Relaxed crystal structures

HgInGaTe4 (P212121), relaxed in r2SCAN+rVV10:
{"group": "P2_12_12_1", "cell": {"a": 6.072, "b": 12.2, "c": 12.556}, "sites": [["Hg", "4a", 0.0019, 0.3752, 0.2491], ["Ga", "4a", 0.001, 0.1297, 0.0007], ["In", "4a", -0.0017, 0.6201, -0.0003], ["Te", "4a", 0.2628, 0.5237, 0.3671], ["Te", "4a", 0.2774, 0.2366, 0.1257], ["Te", "4a", 0.7015, 0.5057, 0.131], ["Te", "4a", 0.7169, 0.2337, 0.362]]}
